Relaxed surfaces of Cu24AsSe9S2 (P1)

Miller indices refer to the conventional cell with roughly a = 7.0 Å, b = 6.9 Å, c = 14.3 Å, alpha = 84.4°, beta = 92.8°, gamma = 121.0°. A slab's termination, or an adsorbate's site, needn't be the most stable one. Unless it was free, the lattice is the bulk crystal's, which may come from another functional.

A (001) slab (1 As, 24 Cu, 2 S and 9 Se atoms), relaxed in RPBE with the first 13 atoms held:
36
Lattice="7.0123 0 0 3.3866 6.1552 0 0 0 26.6908" pbc="T T F"
Cu 3.433 4.441 10.643
Cu 0.957 0.864 10.882
Cu 7.881 4.849 11.2
Se 5.607 0.953 11.657
Se 5.547 5.064 11.818
Se 1.991 2.855 12.027
Cu 4.399 2.984 12.601
Cu 2.659 2.892 14.565
As 5.12 2.965 15.002
Se 8.474 4.978 15.174
S 1.589 0.868 15.265
Cu 6.309 0.949 15.565
Cu 6.111 5.049 15.818
Se 2.965 5.356 7.313
Se 6.437 3.254 7.678
Cu 7.64 5.286 7.66
Se 3.041 1.23 7.882
Cu 0.679 1.193 8.13
Cu 4.071 3.476 8.295
Cu 8.59 3.347 9.219
Cu 5.8 0.105 9.427
Cu 5.756 5.439 9.404
Cu 6.045 2.829 10.069
Cu 3.518 1.683 10.249
Cu 3.542 1.52 16.535
Cu 3.712 4.211 16.704
Cu 8.148 3.061 16.804
Cu 8.257 5.703 17.436
Cu 1.205 0.422 17.458
Cu 5.658 2.604 17.454
Cu 2.925 2.806 18.749
Cu 6.142 4.837 18.769
S 3.878 4.923 18.985
Cu 6.345 0.709 19.191
Se 7.47 2.837 19.192
Se 3.952 0.722 19.36

A (001) slab (1 As, 24 Cu, 2 S and 9 Se atoms), relaxed in RPBE with the first 18 atoms held:
36
Lattice="7.0123 0 0 3.3866 6.1552 0 0 0 26.6908" pbc="T T F"
Se 3.952 0.722 6.08
Cu 6.345 0.709 6.249
Se 7.47 2.837 6.248
S 3.878 4.923 6.456
Cu 2.925 2.806 6.692
Cu 6.142 4.837 6.671
Cu 1.205 0.422 7.983
Cu 5.658 2.604 7.986
Cu 8.257 5.703 8.005
Cu 8.148 3.061 8.637
Cu 3.712 4.211 8.737
Cu 3.542 1.52 8.906
Cu 6.111 5.049 9.622
Cu 6.309 0.949 9.876
S 1.589 0.868 10.176
Se 8.474 4.978 10.267
As 5.12 2.965 10.439
Cu 2.659 2.892 10.875
Cu 4.375 3.071 12.709
Se 2.493 2.234 14.028
Se 5.986 4.324 14.15
Se 6.076 0.285 14.513
Cu 1.698 0.194 15.102
Cu 4.742 2.402 15.136
Cu 8.148 3.907 15.094
Cu 4.367 0.056 16.215
Cu 3.197 4.945 16.2
Cu 6.952 1.675 16.312
Cu 2.621 2.251 16.599
Cu 5.814 4.24 16.645
Cu 8.217 4.054 17.819
Cu 1.4 0.128 17.888
Cu 4.907 1.989 17.929
Se 3.679 4.016 18.31
Se 7.081 6.083 18.494
Se 7.215 2.049 18.667

A (001) slab with H added as an adsorbate (1 As, 24 Cu, 1 H, 2 S and 9 Se atoms), relaxed in RPBE with the first 18 atoms held:
37
Lattice="7.0123 0 0 3.3866 6.1552 0 0 0 26.6908" pbc="T T F"
Se 3.952 0.722 6.08
Cu 6.345 0.709 6.249
Se 7.47 2.837 6.248
S 3.878 4.923 6.456
Cu 2.925 2.806 6.692
Cu 6.142 4.837 6.671
Cu 1.205 0.422 7.983
Cu 5.658 2.604 7.986
Cu 8.257 5.703 8.005
Cu 8.148 3.061 8.637
Cu 3.712 4.211 8.737
Cu 3.542 1.52 8.906
Cu 6.111 5.049 9.622
Cu 6.309 0.949 9.876
S 1.589 0.868 10.176
Se 8.474 4.978 10.267
As 5.12 2.965 10.439
Cu 2.659 2.892 10.875
Cu 4.399 3.192 12.682
Se 2.218 2.63 13.602
Se 5.677 4.582 14.3
Se 5.791 0.585 14.437
Cu 1.316 0.641 14.801
Cu 8.487 4.51 14.873
Cu 4.428 2.534 15.089
H 2.388 0.855 16.165
Cu 3.993 4.715 16.273
Cu 4.08 0.363 16.351
Cu 2.205 2.588 16.446
Cu 6.554 3.797 16.4
Cu 6.547 1.093 16.655
Cu 8.7 4.78 17.742
Cu 1.813 0.363 17.772
Cu 4.732 2.557 17.837
Se 7.48 2.612 18.282
Se 3.922 4.671 18.666
Se 4.045 0.444 18.799

A (001) slab with CO added as an adsorbate (1 As, 1 C, 24 Cu, 1 O, 2 S and 9 Se atoms), relaxed in RPBE with the first 18 atoms held:
38
Lattice="7.0123 0 0 3.3866 6.1552 0 0 0 26.6908" pbc="T T F"
Se 2.965 5.356 6.063
Se 6.437 3.254 6.428
Cu 7.64 5.286 6.41
Se 3.041 1.23 6.632
Cu 0.679 1.193 6.88
Cu 4.071 3.476 7.045
Cu 8.59 3.347 7.969
Cu 5.8 0.105 8.177
Cu 5.756 5.439 8.154
Cu 6.045 2.829 8.819
Cu 3.518 1.683 8.999
Cu 3.433 4.441 9.393
Cu 0.957 0.864 9.632
Cu 7.881 4.849 9.95
Se 5.607 0.953 10.407
Se 5.547 5.064 10.568
Se 1.991 2.855 10.777
Cu 4.399 2.984 11.351
Cu 2.87 2.907 13.604
As 5.3 2.923 13.698
Se 8.681 5.006 13.955
S 1.809 0.91 14.085
Cu 6.523 0.989 14.348
Cu 6.298 5.058 14.335
Cu 3.865 1.268 15.365
Cu 8.016 3.229 15.587
Cu 4.291 4.05 15.57
Cu 1.264 0.569 16.305
Cu 9.124 5.539 16.349
Cu 5.858 2.157 16.578
Cu 6.398 4.792 17.089
Cu 2.98 2.796 17.362
S 4.094 4.889 17.711
Se 4.129 0.7 17.886
Se 7.678 2.886 18.06
Cu 6.601 0.656 18.629
C 6.589 0.514 20.48
O 6.573 0.459 21.628

A (001) slab with CO added as an adsorbate (1 As, 1 C, 24 Cu, 1 O, 2 S and 9 Se atoms), relaxed in RPBE with the first 18 atoms held:
38
Lattice="7.0123 0 0 3.3866 6.1552 0 0 0 26.6908" pbc="T T F"
Se 3.952 0.722 6.08
Cu 6.345 0.709 6.249
Se 7.47 2.837 6.248
S 3.878 4.923 6.456
Cu 2.925 2.806 6.692
Cu 6.142 4.837 6.671
Cu 1.205 0.422 7.983
Cu 5.658 2.604 7.986
Cu 8.257 5.703 8.005
Cu 8.148 3.061 8.637
Cu 3.712 4.211 8.737
Cu 3.542 1.52 8.906
Cu 6.111 5.049 9.622
Cu 6.309 0.949 9.876
S 1.589 0.868 10.176
Se 8.474 4.978 10.267
As 5.12 2.965 10.439
Cu 2.659 2.892 10.875
Cu 4.257 2.91 12.977
Se 1.864 2.941 13.334
Se 5.439 4.937 13.724
Se 5.507 0.957 13.857
Cu 0.855 0.868 14.184
Cu 7.837 4.929 14.237
Cu 3.349 4.721 15.184
Cu 2.824 2.051 15.364
Cu 6.013 2.921 15.385
Cu 5.853 5.541 16.043
Cu 4.923 0.541 16.199
Cu 8.296 3.865 16.532
Cu 7.582 1.269 16.781
Cu 4.144 3.292 17.199
Se 2.914 1.173 17.682
Se 2.944 5.341 17.692
Se 6.418 3.117 17.939
Cu 7.541 5.281 18.549
C 7.607 5.489 20.388
O 7.653 5.596 21.531

A (001) slab (1 As, 24 Cu, 2 S and 9 Se atoms), relaxed in RPBE with the first 18 atoms held:
36
Lattice="7.0123 0 0 3.3866 6.1552 0 0 0 26.6908" pbc="T T F"
Se 2.965 5.356 6.063
Se 6.437 3.254 6.428
Cu 7.64 5.286 6.41
Se 3.041 1.23 6.632
Cu 0.679 1.193 6.88
Cu 4.071 3.476 7.045
Cu 8.59 3.347 7.969
Cu 5.8 0.105 8.177
Cu 5.756 5.439 8.154
Cu 6.045 2.829 8.819
Cu 3.518 1.683 8.999
Cu 3.433 4.441 9.393
Cu 0.957 0.864 9.632
Cu 7.881 4.849 9.95
Se 5.607 0.953 10.407
Se 5.547 5.064 10.568
Se 1.991 2.855 10.777
Cu 4.399 2.984 11.351
Cu 2.748 2.868 13.409
As 5.143 2.949 13.758
Se 8.555 5.035 13.901
S 1.577 0.947 14.017
Cu 6.109 5.101 14.359
Cu 6.32 0.958 14.603
Cu 3.643 4.356 15.416
Cu 3.823 1.632 15.519
Cu 8.268 2.871 15.516
Cu 5.825 3.129 16.118
Cu 1.503 0.352 16.209
Cu 8.044 5.421 16.215
Cu 6.297 0.906 17.511
Cu 2.851 3.068 17.54
S 3.835 5.12 17.773
Cu 6.092 4.989 17.902
Se 3.923 0.919 17.974
Se 7.436 3.005 17.985
